Relaxed structures: HfSe3 on BiTeI

In the stack, the two sheets are strained by up to about 3% to share a cell.

The stack (Bi11Hf18I11Se54Te11), relaxed in r2SCAN+rVV10:
105
Lattice="11.347 0 0 0.418 15.9751 0 0 0 27.5719" pbc="T T F"
Te 4.806 0.961 7.006
Te 0.717 2.414 7.003
Te 7.967 3.868 7
Te 3.878 5.327 6.996
Te 11.135 6.783 6.998
Te 7.05 8.235 7.001
Te 2.961 9.689 7.004
Te 10.225 11.141 7.007
Te 6.14 12.59 7.009
Te 2.055 14.033 7.011
Te 9.313 15.489 7.01
Bi 7.251 1.449 8.715
Bi 3.167 2.903 8.707
Bi 10.424 4.357 8.7
Bi 6.331 5.808 8.701
Bi 2.247 7.264 8.703
Bi 9.507 8.717 8.708
Bi 5.418 10.169 8.711
Bi 1.329 11.618 8.721
Bi 8.589 13.071 8.723
Bi 4.503 14.522 8.721
Bi 11.759 15.971 8.717
I 2.486 0.489 10.793
I 9.745 1.934 10.782
I 5.65 3.391 10.781
I 1.552 4.834 10.767
I 8.801 6.291 10.757
I 4.7 7.746 10.774
I 0.61 9.191 10.793
I 7.868 10.651 10.797
I 3.789 12.098 10.804
I 11.058 13.56 10.814
I 6.981 15.001 10.81
Se 1.277 2.134 14.384
Se 5.062 2.145 14.432
Se 5.182 5.126 14.394
Se 8.979 5.113 14.421
Se 1.435 7.451 14.387
Se 8.987 7.47 14.427
Se 1.555 10.433 14.426
Se 5.332 10.442 14.385
Se 9.13 10.433 14.428
Se 1.569 12.789 14.396
Se 5.354 12.798 14.414
Se 9.119 12.789 14.402
Se 1.675 15.753 14.431
Se 5.453 15.764 14.408
Se 9.254 15.771 14.391
Se 8.83 2.152 14.451
Se 1.402 5.096 14.481
Se 5.22 7.481 14.471
Hf 3.16 0.965 16.012
Hf 6.944 0.955 16.017
Hf 10.728 0.966 16.013
Hf 3.309 6.292 16.025
Hf 7.093 6.283 16.023
Hf 10.872 6.298 16.024
Hf 3.452 11.617 16.007
Hf 7.231 11.612 16.009
Hf 11.015 11.622 16.011
Se 3.239 3.627 17.017
Se 7.018 3.625 17.017
Se 10.802 3.629 17.018
Se 3.377 8.956 17.015
Se 7.161 8.953 17.016
Se 10.945 8.957 17.015
Se 3.516 14.278 17.012
Se 7.299 14.275 17.011
Se 11.08 14.279 17.011
Se 1.275 0.967 17.969
Se 5.055 0.963 17.97
Se 8.84 0.961 17.97
Se 1.418 6.296 17.977
Se 5.201 6.286 17.977
Se 8.983 6.291 17.977
Se 1.559 11.618 17.966
Se 5.34 11.614 17.965
Se 9.122 11.617 17.967
Hf 1.346 3.628 18.97
Hf 5.128 3.626 18.972
Hf 8.91 3.626 18.97
Hf 1.486 8.954 18.971
Hf 5.268 8.953 18.969
Hf 9.051 8.954 18.969
Hf 1.624 14.277 18.967
Hf 5.406 14.277 18.967
Hf 9.189 14.277 18.968
Se 3.227 2.448 20.569
Se 7.01 2.448 20.568
Se 10.792 2.448 20.568
Se 3.244 4.804 20.569
Se 7.027 4.804 20.57
Se 10.809 4.804 20.569
Se 3.368 7.776 20.568
Se 7.15 7.775 20.568
Se 10.932 7.776 20.569
Se 3.385 10.131 20.568
Se 7.166 10.131 20.568
Se 10.949 10.132 20.568
Se 3.506 13.099 20.566
Se 7.288 13.099 20.566
Se 11.071 13.099 20.566
Se 3.523 15.454 20.567
Se 7.305 15.454 20.567
Se 11.088 15.455 20.567
